Relaxed structures: Pd6SbTe2

In Pd6SbTe2, every Sb atom was replaced by P or Bi. Each began in the structure of Pd6SbTe2, and the atoms and the lattice relaxed within its symmetry.

Pd6SbTe2 (I4mm), unstable to distortion according to a learned potential, relaxed in r2SCAN+rVV10+SOC:
{"group": "I4mm", "cell": {"a": 4.095, "c": 20.235}, "sites": [["Pd", "2a", 0, 0, 0.0008], ["Pd", "2a", 0, 0, 0.6969], ["Pd", "4b", 0, 0.5, 0.0958], ["Pd", "4b", 0, 0.5, 0.4066], ["Sb", "2a", 0, 0, 0.5027], ["Te", "2a", 0, 0, 0.1853], ["Te", "2a", 0, 0, 0.8251]]}

Pd6SbTe2 (I4mm), unstable to distortion according to a learned potential, relaxed in HSE12:
{"group": "I4mm", "cell": {"a": 4.107, "c": 20.241}, "sites": [["Pd", "2a", 0, 0, 0.0003], ["Pd", "2a", 0, 0, 0.699], ["Pd", "4b", 0, 0.5, 0.0954], ["Pd", "4b", 0, 0.5, 0.4066], ["Sb", "2a", 0, 0, 0.5033], ["Te", "2a", 0, 0, 0.1812], ["Te", "2a", 0, 0, 0.8276]]}

Pd6PTe2 (I4mm), unstable to distortion according to a learned potential, relaxed in PBEsol:
{"group": "I4mm", "cell": {"a": 3.992, "c": 19.969}, "sites": [["P", "2a", 0, 0, 0.5115], ["Pd", "2a", 0, 0, 0.6956], ["Pd", "2a", 0, 0, 0.9993], ["Pd", "4b", 0, 0.5, 0.0905], ["Pd", "4b", 0, 0.5, 0.4088], ["Te", "2a", 0, 0, 0.1856], ["Te", "2a", 0, 0, 0.8253]]}

Pd6PTe2 (I4mm), unstable to distortion according to a learned potential, relaxed in r2SCAN+rVV10+SOC:
{"group": "I4mm", "cell": {"a": 4.039, "c": 19.838}, "sites": [["P", "2a", 0, 0, 0.5103], ["Pd", "2a", 0, 0, 0.6952], ["Pd", "2a", 0, 0, 0.9996], ["Pd", "4b", 0, 0.5, 0.0899], ["Pd", "4b", 0, 0.5, 0.4099], ["Te", "2a", 0, 0, 0.1845], ["Te", "2a", 0, 0, 0.8265]]}

Pd6PTe2 (I4mm), unstable to distortion according to a learned potential, relaxed in HSE06:
{"group": "I4mm", "cell": {"a": 4.059, "c": 19.824}, "sites": [["P", "2a", 0, 0, 0.5134], ["Pd", "2a", 0, 0, 0.6967], ["Pd", "2a", 0, 0, 0.9989], ["Pd", "4b", 0, 0.5, 0.0898], ["Pd", "4b", 0, 0.5, 0.4088], ["Te", "2a", 0, 0, 0.1812], ["Te", "2a", 0, 0, 0.8283]]}

Pd6PTe2 (I4mm), unstable to distortion according to a learned potential, relaxed in HSE12:
{"group": "I4mm", "cell": {"a": 4.052, "c": 19.82}, "sites": [["P", "2a", 0, 0, 0.5143], ["Pd", "2a", 0, 0, 0.6968], ["Pd", "2a", 0, 0, 0.9987], ["Pd", "4b", 0, 0.5, 0.0899], ["Pd", "4b", 0, 0.5, 0.4084], ["Te", "2a", 0, 0, 0.1809], ["Te", "2a", 0, 0, 0.8283]]}

Pd6BiTe2 (I4mm), relaxed in PBEsol:
{"group": "I4mm", "cell": {"a": 4.087, "c": 20.536}, "sites": [["Bi", "2a", 0, 0, 0.5026], ["Pd", "2a", 0, 0, 0.0006], ["Pd", "2a", 0, 0, 0.6981], ["Pd", "4b", 0, 0.5, 0.1002], ["Pd", "4b", 0, 0.5, 0.402], ["Te", "2a", 0, 0, 0.1864], ["Te", "2a", 0, 0, 0.8233]]}

Pd6BiTe2 (I4mm), relaxed in r2SCAN+rVV10+SOC:
{"group": "I4mm", "cell": {"a": 4.116, "c": 20.531}, "sites": [["Bi", "2a", 0, 0, 0.5027], ["Pd", "2a", 0, 0, 0.0006], ["Pd", "2a", 0, 0, 0.698], ["Pd", "4b", 0, 0.5, 0.0998], ["Pd", "4b", 0, 0.5, 0.4025], ["Te", "2a", 0, 0, 0.1859], ["Te", "2a", 0, 0, 0.8239]]}

Pd6BiTe2 (I4mm), relaxed in HSE06:
{"group": "I4mm", "cell": {"a": 4.151, "c": 20.437}, "sites": [["Bi", "2a", 0, 0, 0.503], ["Pd", "2a", 0, 0, 0.0002], ["Pd", "2a", 0, 0, 0.6995], ["Pd", "4b", 0, 0.5, 0.0992], ["Pd", "4b", 0, 0.5, 0.403], ["Te", "2a", 0, 0, 0.1819], ["Te", "2a", 0, 0, 0.8265]]}

Pd6BiTe2 (I4mm), relaxed in HSE12:
{"group": "I4mm", "cell": {"a": 4.145, "c": 20.42}, "sites": [["Bi", "2a", 0, 0, 0.5031], ["Pd", "2a", 0, 0, 0.0001], ["Pd", "2a", 0, 0, 0.6997], ["Pd", "4b", 0, 0.5, 0.099], ["Pd", "4b", 0, 0.5, 0.4031], ["Te", "2a", 0, 0, 0.1815], ["Te", "2a", 0, 0, 0.8268]]}
